Relaxed surfaces of Fe3RhN (Pm-3m)

Miller indices refer to the conventional cell with roughly a = 3.8 Å. A slab's termination, or an adsorbate's site, needn't be the most stable one. Unless it was free, the lattice is the bulk crystal's, which may come from another functional.

A (100) slab (6 Fe, 2 N and 2 Rh atoms, net moment 18.9 μB), relaxed in RPBE with the first 5 atoms held:
10
Lattice="3.8744 0 0 0 3.8744 0 0 0 20.1515" pbc="T T F"
N 1.937 1.937 5.827
Fe 1.937 0 6.059
Fe 0 1.937 6.059
Rh 0 0 7.857
Fe 1.937 1.937 7.857
Fe 1.937 0 9.826
Fe 0 1.937 9.826
N 1.937 1.937 9.767
Rh 0 0 11.636
Fe 1.937 1.937 11.79

A (100) slab with H added as an adsorbate (12 Fe, 1 H, 4 N and 4 Rh atoms, net moment 37.1 μB), relaxed in RPBE with the first 10 atoms held:
21
Lattice="3.8744 3.8744 0 -3.8744 3.8744 0 0 0 20.1515" pbc="T T F"
N -1.937 1.937 5.827
N 1.937 1.937 5.827
Fe 0 1.937 6.059
Fe -1.937 3.874 6.059
Fe 1.937 3.874 6.059
Fe 0 5.812 6.059
Rh 0 0 7.857
Fe -1.937 1.937 7.857
Fe 1.937 1.937 7.857
Rh 0 3.874 7.857
Fe -0.003 1.942 9.816
N 1.938 1.938 9.79
Fe -1.932 3.872 9.819
Fe 1.937 3.871 9.827
Fe -0.003 5.812 9.826
N 1.934 5.809 9.766
Rh 0.125 4 11.649
Fe 1.734 1.739 11.747
Fe -1.71 2.149 11.749
Rh -0.088 7.659 11.711
H 0.796 0.801 12.916

A (100) slab with H added as an adsorbate (12 Fe, 1 H, 4 N and 4 Rh atoms, net moment 36.8 μB), relaxed in RPBE with the first 10 atoms held:
21
Lattice="3.8744 3.8744 0 -3.8744 3.8744 0 0 0 20.1515" pbc="T T F"
N -1.937 1.937 5.827
N 1.937 1.937 5.827
Fe 0 1.937 6.059
Fe -1.937 3.874 6.059
Fe 1.937 3.874 6.059
Fe 0 5.812 6.059
Rh 0 0 7.857
Fe -1.937 1.937 7.857
Fe 1.937 1.937 7.857
Rh 0 3.874 7.857
Fe 0 1.937 9.731
N -1.931 5.812 9.763
Fe 0 5.812 9.818
N 1.931 5.812 9.763
Fe -1.937 3.874 9.87
Fe 1.937 3.874 9.87
Rh 0 0.249 11.722
Rh 0 3.626 11.722
Fe -1.545 5.812 11.753
Fe 1.545 5.812 11.753
H 0 1.937 12.407

A (100) slab with H added as an adsorbate (12 Fe, 1 H, 4 N and 4 Rh atoms, net moment 36.8 μB), relaxed in RPBE with the first 10 atoms held:
21
Lattice="3.8744 3.8744 0 -3.8744 3.8744 0 0 0 20.1515" pbc="T T F"
N -1.937 1.937 5.827
N 1.937 1.937 5.827
Fe 0 1.937 6.059
Fe -1.937 3.874 6.059
Fe 1.937 3.874 6.059
Fe 0 5.812 6.059
Rh 0 0 7.857
Fe -1.937 1.937 7.857
Fe 1.937 1.937 7.857
Rh 0 3.874 7.857
Fe 0 1.937 9.735
N -1.933 5.812 9.76
Fe -0.006 5.812 9.822
N 1.931 5.812 9.762
Fe -1.938 3.876 9.872
Fe 1.937 3.873 9.872
Rh 0.016 0.256 11.723
Rh 0.016 3.618 11.723
Fe 1.541 5.812 11.737
Fe -1.544 5.812 11.755
H 0.459 1.937 12.407

A (100) slab (12 Fe, 4 N and 4 Rh atoms, net moment 37.3 μB), relaxed in RPBE with the first 10 atoms held:
20
Lattice="3.8744 3.8744 0 -3.8744 3.8744 0 0 0 20.1515" pbc="T T F"
N -1.937 1.937 5.827
N 1.937 1.937 5.827
Fe 0 1.937 6.059
Fe -1.937 3.874 6.059
Fe 1.937 3.874 6.059
Fe 0 5.812 6.059
Rh 0 0 7.857
Fe -1.937 1.937 7.857
Fe 1.937 1.937 7.857
Rh 0 3.874 7.857
N -1.935 1.937 9.766
Fe 0.001 1.937 9.792
N 1.936 1.937 9.764
Fe 0 5.812 9.798
Fe -1.936 3.875 9.865
Fe 1.938 3.874 9.865
Rh 0 0.13 11.666
Rh 0 3.744 11.666
Fe -1.623 5.812 11.753
Fe 1.623 5.812 11.751

A (100) slab with CO added as an adsorbate (1 C, 12 Fe, 4 N, 1 O and 4 Rh atoms, net moment 36.7 μB), relaxed in RPBE with the first 10 atoms held:
22
Lattice="3.8744 3.8744 0 -3.8744 3.8744 0 0 0 20.1515" pbc="T T F"
N -1.937 1.937 5.827
N 1.937 1.937 5.827
Fe 0 1.937 6.059
Fe -1.937 3.874 6.059
Fe 1.937 3.874 6.059
Fe 0 5.812 6.059
Rh 0 0 7.857
Fe -1.937 1.937 7.857
Fe 1.937 1.937 7.857
Rh 0 3.874 7.857
N -1.937 1.937 9.761
Fe 0.002 1.937 9.822
N 1.937 1.937 9.818
Fe -1.937 3.876 9.822
Fe 1.937 3.873 9.822
Fe -0.002 5.811 9.822
Rh 0 0.001 11.612
Rh 0 3.874 11.612
Fe -1.936 5.812 11.749
Fe 1.935 5.811 11.78
C 1.938 1.938 13.554
O 1.938 1.938 14.719

A (100) slab with CO added as an adsorbate (1 C, 12 Fe, 4 N, 1 O and 4 Rh atoms, net moment 36.7 μB), relaxed in RPBE with the first 10 atoms held:
22
Lattice="3.8744 3.8744 0 -3.8744 3.8744 0 0 0 20.1515" pbc="T T F"
N -1.937 1.937 5.827
N 1.937 1.937 5.827
Fe 0 1.937 6.059
Fe -1.937 3.874 6.059
Fe 1.937 3.874 6.059
Fe 0 5.812 6.059
Rh 0 0 7.857
Fe -1.937 1.937 7.857
Fe 1.937 1.937 7.857
Rh 0 3.874 7.857
Fe -0.003 1.924 9.826
N 1.933 1.941 9.775
Fe -1.923 3.875 9.814
Fe 1.912 3.875 9.844
Fe -0.006 5.821 9.791
N 1.929 5.816 9.773
Rh -0.086 3.999 11.614
Fe -1.643 1.77 11.741
Fe 1.672 2.043 11.769
Rh 0.09 7.571 11.835
C 0.052 7.586 13.688
O 0.035 7.571 14.854
